Relaxed crystal structures

K2CaF4 (Pbam), relaxed in r2SCAN+rVV10:
{"group": "Pbam", "cell": {"a": 6.339, "b": 10.594, "c": 3.58}, "sites": [["Ca", "2a", 0, 0, 0], ["K", "4h", 0.0622, 0.3202, 0.5], ["F", "4h", 0.213, 0.046, 0.5], ["F", "4g", 0.3586, 0.3091, 0]]}

K2CaF4 (Fd-3m), relaxed in r2SCAN+rVV10:
{"group": "Fd-3m", "origin": 2, "cell": {"a": 10.275}, "sites": [["Ca", "8a", 0.125, 0.125, 0.125], ["K", "16d", 0.5, 0.5, 0.5], ["F", "32e", 0.2459, 0.2459, 0.2459]]}

CaPb2F6 (P-3), relaxed in r2SCAN+rVV10:
{"group": "P-3", "cell": {"a": 6.218, "c": 3.951}, "sites": [["Ca", "1a", 0, 0, 0], ["Pb", "2d", "1/3", "2/3", 0.2793], ["F", "6g", 0.3643, 0.2756, 0.2482]]}

CaSn2F6 (P3), relaxed in r2SCAN+rVV10:
{"group": "P3", "cell": {"a": 6.204, "c": 4.582}, "sites": [["Ca", "1a", 0, 0, 0], ["Sn", "1b", "1/3", "2/3", 0.4765], ["Sn", "1c", "2/3", "1/3", 0.9595], ["F", "3d", 0.3639, 0.1919, 0.2423], ["F", "3d", 0.6357, 0.8066, 0.7604]]}

CaPtF6 (P-31c), relaxed in r2SCAN+rVV10:
{"group": "P-31c", "cell": {"a": 5.096, "c": 10.072}, "sites": [["Ca", "2b", 0, 0, 0], ["Pt", "2c", "1/3", "2/3", 0.25], ["F", "12i", 0.3379, 0.3635, 0.1353]]}

CaZrF6 (P-31c), relaxed in r2SCAN+rVV10:
{"group": "P-31c", "cell": {"a": 5.285, "c": 10.323}, "sites": [["Ca", "2b", 0, 0, 0], ["Zr", "2c", "1/3", "2/3", 0.25], ["F", "12i", 0.3157, 0.3515, 0.1341]]}

Ba2CaF6 (P-3), relaxed in r2SCAN+rVV10:
{"group": "P-3", "cell": {"a": 6.331, "c": 4.178}, "sites": [["Ca", "1a", 0, 0, 0], ["Ba", "2d", "1/3", "2/3", 0.2673], ["F", "6g", 0.3591, 0.2599, 0.239]]}

Ba2CaF6 (P21/c), relaxed in r2SCAN+rVV10:
{"group": "P2_1/c", "cell": {"a": 6.334, "b": 4.166, "c": 12.682, "beta": 120.01}, "sites": [["Ca", "2a", 0, 0, 0], ["Ba", "4e", 0.6665, 0.2608, 0.1665], ["F", "4e", 0.2581, 0.2494, 0.1781], ["F", "4e", 0.0991, 0.237, 0.8697], ["F", "4e", 0.6404, 0.239, 0.9502]]}

Ra2CaF6 (P-3), relaxed in r2SCAN+rVV10:
{"group": "P-3", "cell": {"a": 6.378, "c": 4.369}, "sites": [["Ca", "1a", 0, 0, 0], ["Ra", "2d", "1/3", "2/3", 0.2695], ["F", "6g", 0.355, 0.2447, 0.2368]]}

Ra2CaF6 (P-3), relaxed in r2SCAN:
{"group": "P-3", "cell": {"a": 6.43, "c": 4.387}, "sites": [["Ca", "1a", 0, 0, 0], ["Ra", "2d", "1/3", "2/3", 0.2704], ["F", "6g", 0.3542, 0.2476, 0.2349]]}
